Relaxed point defects in SrTiV2O8 (C2/m)

Each is one defect in a periodic cell, named by the atoms that it adds and removes. Nearby atoms may have rearranged, and its site needn't be the most stable one. Unless it was free, the lattice is the bulk crystal's, which may come from another functional.

One interstitial Ti atom (O64Sr8Ti9V16, charge +3, atomic moments summing to 0.9 μB), loosely relaxed in r2SCAN:
97
Lattice="0 -11.2157 0 -8.3882 -5.6078 -7.0902 8.7478 -5.6078 -7.2555" pbc="T T T"
O 1.087 -10.302 -12.627
V 1.575 -19.784 -12.417
O 0.612 -15.838 -12.435
V 1.564 -14.372 -12.261
O 0.761 -12.69 -12.295
O 0.359 -18.56 -12.045
O -1.41 -11.212 -11.694
O 2.741 -19.815 -11.192
O -1.591 -16.85 -11.168
Ti 0.269 -16.995 -10.862
O 2.612 -14.196 -10.944
Ti 0.277 -11.308 -10.867
Ti 4.53 -14.168 -10.704
O 2.291 -11.417 -10.724
Ti -4.109 -19.531 -10.62
O 2.178 -17.024 -10.467
O -2.168 -14.044 -10.393
O -2.197 -8.36 -10.232
O 0.246 -9.761 -9.823
O 0.162 -15.398 -9.65
O 4.485 -9.975 -9.579
O 4.425 -15.56 -9.48
O -4.17 -12.467 -9.419
O -0.032 -12.452 -9.435
V 3.407 -11.316 -9.364
O -4.246 -18.054 -9.27
O -0.019 -18.084 -9.253
V -0.87 -14.048 -9.31
O 4.261 -12.827 -9.275
V -0.798 -8.428 -9.284
O 4.242 -7.284 -9.269
V 3.352 -16.978 -9.24
O -4.329 -15.2 -9.112
V -5.234 -11.075 -9.138
O -4.342 -9.555 -9.138
V -5.218 -16.669 -8.911
O 2.653 -11.063 -7.916
O 2.633 -16.77 -7.771
O -1.413 -14.256 -7.751
O 6.958 -13.79 -7.809
O 6.918 -8.162 -7.784
O -1.238 -8.813 -7.722
O -5.9 -11.259 -7.644
Sr 8.6 -11.666 -7.301
Sr 7.978 -5.818 -7.323
O -5.758 -16.767 -7.233
Sr 0.14 -16.477 -7.201
Sr 4.363 -14.238 -7.161
Sr 0.194 -10.926 -7.175
Sr 4.404 -8.801 -7.203
Sr -3.933 -13.606 -7.137
Sr -3.669 -8.252 -7.118
O 5.596 -16.547 -6.905
O 5.997 -11.001 -6.715
O 1.85 -14.09 -6.616
O -6.496 -13.742 -6.595
O -2.402 -11.38 -6.587
O 1.878 -8.583 -6.602
O -2.349 -5.941 -6.598
O -6.183 -7.99 -6.325
Ti -6.195 -6.273 -5.519
V 5.365 -5.609 -5.278
O -3.819 -15.234 -5.159
V 5.469 -11.225 -5.156
V 1.206 -13.892 -5.097
O 4.619 -12.765 -5.063
O 0.375 -12.344 -5.052
V -3.042 -11.17 -5.062
V 1.218 -8.304 -5.109
O 4.613 -7.167 -5.129
O 0.373 -6.759 -5.113
V -3.025 -5.563 -5.12
O -3.927 -9.634 -5.034
O -4.338 -6.791 -4.881
O -4.079 -12.541 -4.802
O 4.425 -9.867 -4.825
O 0.191 -9.696 -4.798
O 4.442 -4.25 -4.756
O 0.148 -4.051 -4.845
O 2.425 -13.853 -3.897
O -1.834 -11.214 -3.868
O 2.435 -8.271 -3.902
O -1.852 -5.633 -3.91
Ti 4.289 -8.348 -3.582
Ti 0.077 -5.546 -3.6
Ti 0.05 -11.163 -3.539
Ti -4.133 -2.812 -3.537
O -2.362 -8.325 -3.302
O -2.272 -2.796 -3.26
O 1.934 -5.432 -3.245
O 1.92 -11.042 -2.936
O -0.061 -7.089 -2.353
O -0.088 -12.658 -2.245
V -1.156 -8.406 -2.081
O -0.35 -9.958 -2.038
O -0.274 -4.384 -2.018
V -1.106 -2.842 -2.01

One interstitial V atom (O64Sr8Ti8V17, charge +5), loosely relaxed in r2SCAN:
97
Lattice="0 -11.2157 0 -8.3882 -5.6078 -7.0902 8.7478 -5.6078 -7.2555" pbc="T T T"
O 1.317 -12.421 -12.6
O 1.328 -10.025 -12.612
V 1.689 -19.439 -12.37
V 1.698 -14.217 -12.379
O 0.472 -15.438 -12.165
O 0.456 -18.232 -12.14
O -1.143 -11.219 -11.971
O -1.599 -16.816 -11.09
O 2.681 -19.502 -10.999
O 2.67 -14.158 -10.991
Ti 0.433 -11.216 -10.957
Ti 0.234 -16.818 -10.746
O 2.44 -11.221 -10.739
Ti 4.538 -14.156 -10.576
Ti -4.099 -14.01 -10.625
Ti -4.091 -8.414 -10.625
Ti 4.546 -8.272 -10.57
O 2.179 -16.832 -10.338
O -2.177 -14.063 -10.193
O -2.173 -8.354 -10.189
O 0.178 -12.557 -9.757
O 0.209 -9.827 -9.808
O 0.052 -18.135 -9.307
O 0.068 -15.478 -9.333
O 4.38 -12.663 -9.329
O -4.287 -12.648 -9.284
V 3.421 -11.214 -9.266
O -4.288 -9.761 -9.274
O 4.377 -9.764 -9.329
V -0.782 -8.439 -9.252
O 4.38 -18.273 -9.225
O 4.363 -15.375 -9.23
V -0.796 -13.977 -9.243
V -5.305 -11.205 -9.204
O -4.256 -18.246 -9.132
V 3.33 -16.829 -9.106
O -4.266 -15.389 -9.122
V -5.176 -16.822 -8.944
O 2.525 -11.219 -7.895
O 7.015 -14.217 -7.786
O 7.018 -8.194 -7.795
O -1.221 -13.695 -7.656
O -6 -11.213 -7.732
O -1.197 -8.777 -7.673
O 2.636 -16.833 -7.628
Sr 8.073 -16.843 -7.46
O -5.852 -16.843 -7.209
Sr 0.029 -11.2 -7.245
Sr 8.643 -11.243 -7.246
Sr 0.191 -16.78 -7.124
Sr 4.5 -13.983 -7.081
Sr -3.754 -13.696 -7.131
Sr -3.723 -8.709 -7.125
Sr 4.512 -8.455 -7.077
O 5.583 -5.605 -6.977
O 6.042 -11.203 -6.694
O 1.941 -14.169 -6.639
O -2.57 -11.22 -6.63
O 1.962 -8.296 -6.639
O -2.429 -5.659 -6.643
O -6.228 -13.493 -6.475
O -6.199 -8.927 -6.475
V -5.944 -5.609 -5.473
V 5.526 -5.606 -5.325
V 1.255 -8.373 -5.153
V -3.152 -5.627 -5.168
O -4.501 -4.382 -5.163
V 1.249 -14.044 -5.147
O 0.397 -12.511 -5.072
V 5.492 -11.212 -5.126
O 0.382 -9.894 -5.054
O -4.496 -6.864 -5.129
V -3.052 -11.218 -5.027
O 0.191 -6.971 -4.978
O 4.542 -12.66 -4.909
O 4.535 -9.77 -4.899
O 4.709 -7.066 -4.894
O 0.17 -4.214 -4.947
O 4.714 -4.147 -4.889
O -3.967 -12.69 -4.827
O -3.962 -9.743 -4.828
O 2.463 -14.047 -3.927
O -1.747 -11.219 -3.941
O 2.455 -8.371 -3.918
O -2.014 -5.619 -3.95
Ti 0.135 -11.213 -3.669
Ti 0.03 -5.61 -3.608
O -2.333 -8.354 -3.284
O 1.886 -5.599 -3.344
O -2.33 -2.88 -3.291
O 2.036 -11.211 -3.016
O -0.105 -12.6 -2.293
O -0.115 -9.855 -2.27
O -0.216 -6.944 -2.164
V -1.107 -8.431 -2.071
O -0.227 -4.298 -2.143
V -1.102 -2.802 -2.077

One interstitial V atom (O64Sr8Ti8V17, charge +4, atomic moments summing to 0.9 μB), loosely relaxed in r2SCAN:
97
Lattice="0 -11.2157 0 -8.3882 -5.6078 -7.0902 8.7478 -5.6078 -7.2555" pbc="T T T"
O 1.197 -12.429 -12.573
O 1.205 -10.021 -12.583
V 1.655 -19.484 -12.373
V 1.666 -14.18 -12.382
O 0.466 -15.443 -12.181
O 0.446 -18.235 -12.15
O -1.231 -11.22 -11.918
O -1.609 -16.816 -11.091
O 2.663 -19.531 -11.007
O 2.655 -14.132 -11.001
Ti 0.403 -11.216 -11.013
Ti 0.245 -16.821 -10.775
O 2.445 -11.223 -10.746
Ti 4.529 -14.095 -10.641
Ti -4.092 -14.02 -10.628
Ti -4.084 -8.403 -10.628
Ti 4.534 -8.339 -10.637
O 2.173 -16.833 -10.381
O -2.177 -14.061 -10.224
O -2.174 -8.355 -10.218
O 0.179 -12.56 -9.778
O 0.209 -9.824 -9.83
O 4.357 -18.295 -9.294
O 0.051 -18.138 -9.315
O 0.069 -15.473 -9.347
O 4.351 -15.366 -9.303
V -0.791 -13.97 -9.269
O -4.275 -12.655 -9.281
O 4.37 -12.66 -9.306
V 3.408 -11.217 -9.254
O -4.275 -9.753 -9.269
O 4.373 -9.777 -9.309
V -0.777 -8.445 -9.276
V 3.348 -16.832 -9.164
V -5.285 -11.204 -9.186
O -4.253 -18.241 -9.133
O -4.263 -15.391 -9.121
V -5.177 -16.821 -8.91
O 2.498 -11.219 -7.89
O 7.009 -14.209 -7.771
O 7.014 -8.188 -7.778
O 2.658 -16.826 -7.678
O -1.22 -13.684 -7.68
O -5.975 -11.213 -7.708
O -1.198 -8.79 -7.696
Sr 8.098 -16.843 -7.411
Sr 0.007 -11.203 -7.255
O -5.813 -16.838 -7.173
Sr 8.667 -11.252 -7.242
Sr 0.212 -16.774 -7.133
Sr 4.483 -14.034 -7.115
Sr -3.763 -13.747 -7.117
Sr -3.729 -8.655 -7.113
Sr 4.503 -8.424 -7.111
O 5.57 -5.598 -6.987
O 6.07 -11.194 -6.696
O 1.949 -14.171 -6.632
O -2.569 -11.224 -6.643
O 1.975 -8.295 -6.633
O -2.397 -5.652 -6.619
O -6.251 -13.567 -6.486
O -6.216 -8.851 -6.485
V -5.908 -5.614 -5.41
V 5.472 -5.607 -5.332
V 1.256 -14.039 -5.139
O 0.398 -12.507 -5.069
V 5.496 -11.213 -5.137
V 1.265 -8.375 -5.147
V -3.098 -5.62 -5.121
O -4.36 -4.324 -5.051
V -3.056 -11.218 -5.043
O 0.383 -9.894 -5.05
O 0.219 -6.965 -4.973
O -4.362 -6.909 -5.026
O 4.547 -12.669 -4.935
O 4.534 -9.768 -4.919
O 4.653 -7.068 -4.913
O 0.192 -4.214 -4.939
O 4.654 -4.151 -4.901
O -3.967 -12.691 -4.842
O -3.96 -9.74 -4.847
O -1.743 -11.219 -3.963
O 2.458 -14.026 -3.911
O 2.451 -8.387 -3.903
O -1.944 -5.614 -3.906
Ti 0.134 -11.212 -3.659
Ti 0.038 -5.609 -3.587
O -2.328 -8.356 -3.266
O 1.909 -5.595 -3.322
O -2.326 -2.873 -3.266
O 2.028 -11.21 -2.98
O -0.111 -12.593 -2.281
O -0.127 -9.863 -2.255
O -0.197 -6.954 -2.155
V -1.108 -8.433 -2.055
O -0.213 -4.29 -2.127
V -1.102 -2.797 -2.057

O in place of one Sr atom (O65Sr7Ti8V16, charge +2), loosely relaxed in r2SCAN:
96
Lattice="0 -11.2157 0 -8.3882 -5.6078 -7.0902 8.7478 -5.6078 -7.2555" pbc="T T T"
O 0.861 -21.436 -13.178
V 1.595 -19.702 -12.551
O 0.689 -15.714 -12.385
V 1.522 -14.149 -12.383
O 0.461 -18.453 -12.181
O 0.384 -12.872 -11.975
O -1.454 -11.059 -11.47
O 2.683 -19.853 -11.291
O -1.531 -16.839 -11.255
O 2.651 -14.205 -11.1
Ti 0.357 -16.904 -10.875
Ti 4.493 -14.106 -10.714
Ti 0.212 -11.521 -10.706
O 2.212 -17.03 -10.503
O 2.106 -11.347 -10.539
O -2.196 -14.067 -10.251
O -2.268 -8.297 -10.199
O 0.141 -9.769 -9.761
O 0.195 -15.414 -9.591
O 4.392 -9.964 -9.567
O 4.339 -15.537 -9.414
O -0.003 -18.097 -9.345
O 4.181 -12.834 -9.261
O -4.216 -12.521 -9.339
V 3.309 -11.318 -9.311
V -0.84 -8.417 -9.27
O 4.248 -7.293 -9.315
V 3.359 -16.989 -9.232
V -0.879 -14.114 -9.199
O -0.133 -12.473 -9.161
O -4.418 -18.084 -9.138
O -4.381 -15.285 -9.137
V -5.265 -11.099 -9.115
O -4.351 -9.591 -9.122
V -5.354 -16.669 -9.04
O 2.593 -16.893 -7.769
O 2.641 -11.067 -7.815
O 6.922 -8.403 -7.759
O -1.408 -14.444 -7.659
O 7.15 -13.736 -7.672
O -6.007 -11.213 -7.656
O -1.27 -8.713 -7.68
O -6.161 -16.374 -7.254
Sr 8.523 -11.422 -7.32
Sr 0.101 -16.636 -7.217
Sr 4.527 -14.179 -7.156
Sr 4.407 -8.747 -7.218
Sr -3.801 -13.708 -7.12
Sr 0.179 -10.841 -7.141
O -7.508 -16.497 -7.026
Sr -3.79 -8.278 -7.047
O 5.74 -16.501 -6.863
O 5.929 -11.085 -6.76
O -6.364 -13.68 -6.666
O 1.994 -14.019 -6.612
O -2.388 -11.427 -6.581
O 1.869 -8.606 -6.597
O -2.438 -5.975 -6.635
O -6.422 -8.252 -6.535
V 5.472 -5.553 -5.278
V 5.475 -11.211 -5.16
V 1.25 -13.875 -5.139
O 0.361 -12.355 -5.069
V -3.041 -11.227 -5.057
V 1.219 -8.33 -5.089
O 4.67 -7.133 -5.102
O 0.379 -6.791 -5.113
V -3.034 -5.654 -5.107
O -3.833 -4.084 -5.11
O 4.565 -12.696 -4.973
O -3.883 -9.708 -4.992
O 0.228 -4.084 -4.949
O -4.072 -12.606 -4.828
O 4.486 -9.806 -4.841
O 0.166 -9.681 -4.791
O -4.079 -7.003 -4.765
O 4.45 -4.193 -4.806
O -1.782 -5.626 -3.955
O 2.391 -13.863 -3.867
O 2.445 -8.286 -3.89
O -1.839 -11.247 -3.835
Ti 4.309 -8.271 -3.634
Ti 0.103 -5.514 -3.642
Ti -4.121 -2.892 -3.556
Ti -0.018 -11.235 -3.483
Ti 4.261 -2.784 -3.543
O 1.981 -5.461 -3.29
O 1.997 -11.07 -3.219
O -2.281 -2.799 -3.216
O -2.359 -8.432 -3.064
O -0.054 -7.019 -2.339
O -0.04 -12.626 -2.24
O -0.11 -9.874 -2.086
O -0.199 -4.311 -2.11
V -1.054 -8.398 -1.984
V -1.089 -2.807 -1.974

O in place of one Sr atom (O65Sr7Ti8V16, charge -2), loosely relaxed in r2SCAN:
96
Lattice="0 -11.2157 0 -8.3882 -5.6078 -7.0902 8.7478 -5.6078 -7.2555" pbc="T T T"
O -0.081 -20.645 -12.986
V 1.416 -19.604 -12.642
O 0.674 -18.022 -12.446
V 1.462 -14.124 -12.321
O 0.535 -12.681 -12.154
O 0.382 -15.46 -12.038
O 0.725 -9.988 -11.908
O 2.651 -19.634 -11.322
O -1.56 -11.31 -11.324
O -1.586 -17.074 -11.161
O 2.707 -14.13 -11.153
Ti 4.406 -19.579 -10.865
Ti 0.308 -16.999 -10.826
Ti -4.007 -14.087 -10.711
Ti 0.202 -11.497 -10.737
O 2.176 -16.857 -10.456
O -2.104 -14.23 -10.381
O -2.126 -8.648 -10.407
O 2.088 -11.32 -10.286
O 0.201 -18.492 -9.581
O -4.025 -18.126 -9.558
O 4.484 -15.535 -9.603
O 4.413 -9.921 -9.628
O -4.063 -12.515 -9.518
V 3.392 -16.86 -9.264
O -0.022 -15.793 -9.271
O 0.082 -12.845 -9.349
V -0.909 -14.285 -9.169
O 4.218 -12.837 -9.244
V 3.398 -11.278 -9.22
V -5.151 -11.171 -9.196
O -0.118 -10.171 -9.192
O -4.347 -9.602 -9.162
V -0.893 -8.618 -9.231
O 4.131 -7.238 -9.244
V -5.077 -16.792 -9.099
O -4.29 -15.209 -9.142
O 2.708 -16.521 -7.78
O 6.835 -13.908 -7.832
O 6.991 -8.614 -7.797
O -1.578 -14.168 -7.658
O -5.756 -11.434 -7.677
O 2.858 -10.943 -7.667
O -1.512 -8.288 -7.717
O -5.461 -17.146 -7.544
Sr 4.404 -14.441 -7.233
Sr 4.476 -8.824 -7.239
Sr 0.181 -6.043 -7.201
Sr -4.009 -13.573 -7.144
Sr 0.305 -11.539 -7.103
Sr -4.089 -8.03 -7.146
O 5.752 -5.451 -6.872
O -6.454 -14.024 -6.764
O 1.865 -13.679 -6.656
O 6.139 -11.064 -6.72
O 1.861 -8.146 -6.661
O -2.347 -11.415 -6.634
O -6.687 -8.743 -6.608
O -2.392 -5.802 -6.624
V 5.451 -5.738 -5.287
O 4.7 -12.927 -5.22
V 5.535 -11.379 -5.207
O 4.705 -7.329 -5.187
O 0.435 -4.371 -5.179
O -3.863 -15.141 -5.148
V 1.239 -13.998 -5.136
V -2.985 -11.083 -5.121
O 0.483 -9.981 -5.099
O -3.823 -9.531 -5.135
V 1.255 -8.427 -5.127
V -3.051 -5.478 -5.132
O 4.485 -10.017 -4.85
O 0.202 -12.671 -4.803
O -4.071 -12.414 -4.797
O 0.185 -7.07 -4.831
O -4.116 -6.834 -4.785
O 4.398 -4.416 -4.833
O 2.496 -13.971 -3.973
O -1.764 -11.015 -3.96
O 2.516 -8.394 -3.967
O -1.808 -5.418 -3.968
Ti -4.165 -8.367 -3.566
Ti 0.078 -5.499 -3.622
Ti 4.372 -2.855 -3.643
Ti 0.091 -11.091 -3.376
O -2.299 -8.19 -3.265
O 1.968 -5.591 -3.242
O -2.387 -2.632 -3.201
O 1.964 -11.208 -3.067
O -0.041 -4.001 -2.401
O -0.074 -9.563 -2.334
O -0.301 -12.354 -2.065
O -0.244 -6.674 -2.063
V -1.148 -2.661 -2.059
V -1.127 -8.197 -2.016
Sr -0.022 -5.165 -0.075

O in place of one Sr atom (O65Sr7Ti8V16, charge +1, atomic moments summing to 0.9 μB), loosely relaxed in r2SCAN:
96
Lattice="0 -11.2157 0 -8.3882 -5.6078 -7.0902 8.7478 -5.6078 -7.2555" pbc="T T T"
O 0.906 -10.241 -13.094
V 1.614 -19.692 -12.547
O 0.686 -15.726 -12.401
V 1.527 -14.165 -12.381
O 0.459 -18.451 -12.197
O 0.386 -12.891 -11.958
O -1.462 -11.068 -11.461
O 2.676 -19.841 -11.27
O -1.531 -16.842 -11.256
O 2.653 -14.224 -11.101
Ti 0.358 -16.912 -10.891
Ti 4.509 -14.106 -10.726
Ti 0.213 -11.524 -10.711
O 2.21 -17.026 -10.505
O 2.107 -11.352 -10.536
O -2.199 -14.064 -10.245
O -2.265 -8.298 -10.201
O 0.138 -9.774 -9.76
O 0.192 -15.416 -9.602
O 4.402 -9.976 -9.583
O 0.004 -18.103 -9.352
O 4.36 -15.548 -9.436
O 4.181 -12.846 -9.265
O -4.22 -12.515 -9.331
V 3.318 -11.325 -9.317
V -0.842 -8.419 -9.272
O 4.239 -7.3 -9.313
V 3.364 -16.987 -9.236
V -0.878 -14.116 -9.203
O -0.13 -12.475 -9.163
O -4.402 -18.073 -9.13
O -4.369 -15.274 -9.106
V -5.275 -11.092 -9.119
O -4.353 -9.587 -9.12
V -5.334 -16.662 -8.985
O 2.604 -16.866 -7.774
O 2.666 -11.063 -7.817
O 6.911 -8.413 -7.783
O -1.401 -14.451 -7.659
O 7.105 -13.694 -7.72
O -6.044 -11.205 -7.674
O -1.271 -8.71 -7.679
Sr 8.474 -11.426 -7.348
Sr 0.11 -16.629 -7.218
O -6.109 -16.408 -7.179
Sr 4.534 -14.187 -7.165
Sr 4.408 -8.768 -7.218
Sr -3.782 -13.698 -7.116
Sr 0.207 -10.834 -7.127
Sr -3.793 -8.274 -7.052
O -7.451 -16.554 -6.924
O 5.732 -16.502 -6.856
O 5.905 -11.054 -6.753
O -6.327 -13.684 -6.651
O 1.993 -13.998 -6.611
O -2.382 -11.437 -6.587
O 1.873 -8.612 -6.601
O -2.445 -5.975 -6.647
O -6.413 -8.263 -6.53
V 5.465 -5.558 -5.271
V 5.467 -11.208 -5.153
V 1.243 -13.86 -5.139
O 0.371 -12.342 -5.064
V -3.041 -11.226 -5.064
V 1.215 -8.335 -5.099
O 4.665 -7.138 -5.096
O 0.387 -6.787 -5.131
V -3.044 -5.649 -5.119
O -3.847 -4.079 -5.124
O 4.575 -12.704 -4.982
O -3.889 -9.71 -5.012
O 0.231 -4.079 -4.956
O -4.08 -12.599 -4.83
O 4.475 -9.813 -4.815
O 0.166 -9.678 -4.813
O -4.096 -6.995 -4.775
O 4.447 -4.198 -4.799
O -1.79 -5.618 -3.977
O 2.396 -13.847 -3.866
O 2.442 -8.294 -3.885
O -1.852 -11.243 -3.839
Ti 0.104 -5.523 -3.655
Ti 4.287 -8.269 -3.616
Ti -4.117 -2.892 -3.561
Ti 4.251 -2.781 -3.542
Ti -0.03 -11.192 -3.446
O 1.99 -5.452 -3.305
O -2.285 -2.802 -3.248
O 1.99 -11.049 -3.139
O -2.36 -8.413 -3.123
O -0.05 -7.019 -2.361
O -0.056 -12.636 -2.26
O -0.175 -9.888 -2.067
O -0.206 -4.318 -2.128
V -1.069 -8.393 -2.007
V -1.093 -2.812 -1.996

O in place of one Sr atom (O65Sr7Ti8V16, charge -1, atomic moments summing to 0.8 μB), loosely relaxed in r2SCAN:
96
Lattice="0 -11.2157 0 -8.3882 -5.6078 -7.0902 8.7478 -5.6078 -7.2555" pbc="T T T"
O -0.238 -20.561 -12.885
V 1.52 -19.551 -12.594
O 0.708 -18.011 -12.475
V 1.465 -14.101 -12.343
O 0.564 -12.627 -12.181
O 0.625 -9.96 -12.059
O 0.377 -15.433 -12.034
O 2.655 -19.611 -11.312
O -1.556 -11.345 -11.285
O -1.568 -17.089 -11.206
O 2.701 -14.124 -11.174
Ti 0.304 -16.97 -10.832
Ti 0.182 -11.592 -10.663
O 2.173 -16.854 -10.468
O -2.098 -14.244 -10.364
O 2.075 -11.279 -10.384
O -2.111 -8.641 -10.43
O 0.206 -18.492 -9.612
O -4.023 -18.136 -9.555
O 4.471 -15.531 -9.599
O 4.405 -9.916 -9.649
O -4.053 -12.519 -9.526
V 3.391 -16.869 -9.277
O -0.037 -15.82 -9.258
O 0.103 -12.879 -9.314
O 4.168 -12.822 -9.26
V 3.358 -11.261 -9.269
O -0.079 -10.167 -9.273
V -0.882 -8.614 -9.258
O 4.148 -7.241 -9.264
V -5.146 -11.181 -9.196
O -4.339 -9.611 -9.165
V -5.075 -16.797 -9.104
O -4.287 -15.214 -9.139
V -0.927 -14.321 -9.147
O 2.709 -16.544 -7.79
O 6.829 -13.904 -7.814
O 7.01 -8.611 -7.785
O -5.738 -11.463 -7.675
O 2.789 -10.923 -7.734
O -1.487 -8.321 -7.733
O -5.464 -17.146 -7.551
O -1.594 -14.204 -7.641
Sr 4.377 -14.434 -7.234
Sr -3.994 -13.577 -7.157
Sr 4.46 -8.823 -7.238
Sr 0.192 -6.049 -7.187
Sr 0.295 -11.492 -7.081
Sr -4.07 -8.05 -7.148
O -6.443 -14.089 -6.753
O 5.801 -5.469 -6.84
O 1.846 -13.664 -6.652
O 6.094 -11.054 -6.744
O -2.325 -11.401 -6.624
O -6.685 -8.74 -6.621
O 1.865 -8.164 -6.642
O -2.376 -5.819 -6.615
V 5.461 -5.757 -5.267
O 4.696 -12.934 -5.229
V 5.52 -11.386 -5.222
O 4.709 -7.347 -5.186
O 0.431 -4.368 -5.174
O -3.853 -15.134 -5.147
V 1.231 -13.993 -5.132
V -2.978 -11.079 -5.115
O 0.47 -9.974 -5.073
O -3.817 -9.533 -5.128
V 1.253 -8.425 -5.108
V -3.04 -5.483 -5.129
O 0.196 -12.667 -4.781
O -4.064 -12.425 -4.801
O 4.473 -10.03 -4.84
O 0.184 -7.066 -4.823
O -4.111 -6.833 -4.787
O 4.412 -4.423 -4.839
O 2.501 -13.979 -3.98
O -1.807 -5.412 -3.96
O -1.772 -11.021 -3.941
O 2.508 -8.391 -3.942
Ti -4.218 -13.965 -3.604
Ti 4.367 -8.488 -3.623
Ti -4.173 -8.363 -3.565
Ti 0.085 -5.497 -3.619
Ti 4.363 -2.862 -3.643
Ti 0.095 -11.082 -3.363
O -2.317 -8.184 -3.245
O 1.966 -5.595 -3.234
O -2.36 -2.624 -3.198
O 1.959 -11.209 -3.068
O -0.024 -3.984 -2.389
O -0.082 -9.558 -2.311
O -0.257 -6.668 -2.059
O -0.292 -12.34 -2.02
V -1.139 -8.191 -2.003
V -1.112 -2.648 -2.031
Sr -0.045 -5.164 -0.076

O in place of one V atom (O65Sr8Ti8V15, charge +1), loosely relaxed in r2SCAN:
96
Lattice="0 -11.2157 0 -8.3882 -5.6078 -7.0902 8.7478 -5.6078 -7.2555" pbc="T T T"
Sr 0.357 -16.402 -14.328
V 1.424 -19.49 -12.312
O 0.594 -17.931 -12.297
V 1.394 -13.825 -12.256
O 0.559 -12.295 -12.25
O 0.367 -15.204 -11.984
O 0.387 -9.661 -11.938
O 2.673 -19.464 -11.176
O -1.605 -16.826 -11.096
O -1.712 -11.212 -11.066
O 2.602 -13.719 -11.007
Ti 4.395 -14.085 -10.894
Ti 0.279 -16.758 -10.755
Ti -4.031 -14.104 -10.699
Ti 0.062 -11.122 -10.711
Ti 4.532 -8.49 -10.643
O 2.254 -10.99 -10.469
O 2.135 -16.651 -10.416
O -2.139 -14.01 -10.351
O -2.125 -8.388 -10.386
O 5.416 -12.915 -9.656
O 0.174 -18.285 -9.507
O 4.447 -18.035 -9.54
O -4.131 -15.6 -9.458
O 0.151 -12.652 -9.519
O 3.088 -11.278 -9.503
O -4.101 -9.984 -9.502
V -5.196 -16.964 -9.159
V 3.364 -16.717 -9.223
O -0.073 -15.582 -9.187
O 4.172 -15.151 -9.244
V -0.9 -14.035 -9.19
O -4.339 -12.9 -9.161
V -5.162 -11.347 -9.166
O -0.081 -9.981 -9.175
O 4.267 -9.472 -9.22
V -0.904 -8.4 -9.205
O -4.344 -7.291 -9.194
O 2.571 -11.567 -8.351
O 7.096 -8.69 -7.761
O 2.723 -16.988 -7.713
O -1.523 -13.735 -7.674
O -5.813 -11.025 -7.67
O -1.538 -8.113 -7.697
O -5.806 -16.73 -7.632
O 7.255 -14.248 -7.598
Sr 4.601 -13.669 -7.231
Sr -0.031 -11.551 -7.163
Sr -4.1 -8.778 -7.154
Sr 4.49 -8.07 -7.222
Sr 0.137 -5.971 -7.163
Sr -8.342 -16.471 -7.065
Sr -4.107 -14.416 -7.092
O 6.187 -11.497 -6.692
O 1.916 -8.359 -6.653
O 6.122 -5.866 -6.697
O -6.713 -14.189 -6.574
O 1.973 -13.758 -6.643
O -2.462 -10.9 -6.642
O -2.474 -5.379 -6.627
O -6.676 -8.451 -6.491
O 4.672 -15.233 -5.221
V 1.294 -14.103 -5.166
V 5.554 -11.196 -5.182
O 4.726 -9.641 -5.179
V 5.453 -5.581 -5.207
O 0.489 -4.455 -5.175
O -3.815 -12.793 -5.145
V -3.07 -11.268 -5.124
O 0.398 -10.093 -5.127
V 1.268 -8.564 -5.141
O -3.871 -7.247 -5.08
V -3.042 -5.67 -5.09
O 4.477 -12.546 -4.886
O 4.427 -6.935 -4.873
O 0.177 -12.773 -4.841
O -4.208 -9.93 -4.792
O 0.242 -7.171 -4.841
O -4.088 -4.328 -4.756
O 2.487 -14.161 -3.964
O 2.497 -8.618 -3.957
O -1.72 -5.613 -4.002
O -1.816 -11.162 -3.95
Ti 0.045 -11.308 -3.611
Ti 0.142 -5.612 -3.63
Ti 4.372 -2.851 -3.631
O 2.008 -5.78 -3.265
O 1.933 -11.363 -3.21
O -2.28 -2.785 -3.189
O -2.4 -8.268 -3.016
O -0.043 -9.662 -2.362
O 0.031 -4.114 -2.375
O -0.263 -12.399 -2.022
O -0.174 -6.787 -1.981
V -1.055 -2.773 -2.032
V -0.966 -8.317 -1.88
